Relaxed crystal structures

PtWO4 (Pnma), relaxed in r2SCAN+U:
{"group": "Pnma", "cell": {"a": 13.544, "b": 6.815, "c": 4.542}, "sites": [["Pt", "4c", 0.8766, 0.25, 0.2616], ["W", "4c", 0.1249, 0.25, 0.9638], ["O", "4c", 0.2324, 0.25, 0.1881], ["O", "4c", 1.0206, 0.25, 0.2014], ["O", "8d", 0.1234, 0.0396, 0.7311]]}

PdWO4 (Pnma), relaxed in r2SCAN+U:
{"group": "Pnma", "cell": {"a": 9.249, "b": 6.827, "c": 6.681}, "sites": [["Pd", "4c", 0.9031, 0.25, 0.3086], ["W", "4c", 0.1217, 0.25, 0.8394], ["O", "4c", 0.3026, 0.25, -0.07], ["O", "4c", 1.0014, 0.25, 0.0456], ["O", "8d", 0.098, 0.0397, 0.6853]]}

Cu4WO5 (I-4), relaxed in r2SCAN+U:
{"group": "I-4", "cell": {"a": 8.001, "c": 4.435}, "sites": [["W", "2a", 0, 0, 0], ["O", "2d", 0, 0.5, 0.75], ["O", "8g", 0.0966, 0.157, 0.2278], ["Cu", "8g", 0.0446, 0.3395, 0.4604]]}

Au4WO5 (I-4), relaxed in r2SCAN+U:
{"group": "I-4", "cell": {"a": 9.255, "c": 4.495}, "sites": [["W", "2a", 0, 0, 0], ["O", "2d", 0, 0.5, 0.75], ["O", "8g", 0.0486, 0.15, 0.2253], ["Au", "8g", 0.025, 0.3244, 0.4795]]}

Ag4WO5 (I-4), relaxed in r2SCAN+U:
{"group": "I-4", "cell": {"a": 8.328, "c": 4.883}, "sites": [["W", "2a", 0, 0, 0], ["O", "2d", 0, 0.5, 0.75], ["O", "8g", 0.1226, 0.1276, 0.2065], ["Ag", "8g", 0.0611, 0.325, 0.4607]]}

Hg3WO4 (C2/c), relaxed in r2SCAN+U:
{"group": "C2/c", "cell": {"a": 10.924, "b": 11.299, "c": 4.902, "beta": 108.18}, "sites": [["Hg", "4e", 0, 0.122, 0.25], ["Hg", "8f", 0.2203, 0.1323, 0.6603], ["W", "4e", 0, 0.5924, 0.25], ["O", "8f", 0.1027, 0.5477, 0.0212], ["O", "8f", 0.1108, 0.3039, 0.981]]}

GeWO4 (P213), relaxed in r2SCAN+U:
{"group": "P2_13", "cell": {"a": 7.304}, "sites": [["Ge", "4a", 0.8177, 0.8177, 0.8177], ["W", "4a", 0.1627, 0.1627, 0.1627], ["O", "4a", 0.2996, 0.2996, 0.2996], ["O", "12b", 0.8574, 0.769, 0.5579]]}

InWO4 (C2/m), relaxed in r2SCAN+U:
{"group": "C2/m", "cell": {"a": 9.712, "b": 6.077, "c": 4.865, "beta": 92.29}, "sites": [["W", "4g", 0, 0.7247, 0], ["In", "4i", 0.2302, 0, 0.5127], ["O", "8j", 0.1409, 0.2611, 0.2806], ["O", "4i", 0.3937, 0, 0.2052], ["O", "4i", 0.0836, 0, 0.8224]]}

Au4WO5 (I4), relaxed in r2SCAN+U:
{"group": "I4", "cell": {"a": 8.859, "c": 3.905}, "sites": [["W", "2a", 0, 0, 0.07], ["O", "2a", 0, 0, 0.525], ["O", "8c", 0.2153, -0.0005, 0.0133], ["Au", "8c", 0.3581, 0.1437, 0.258]]}
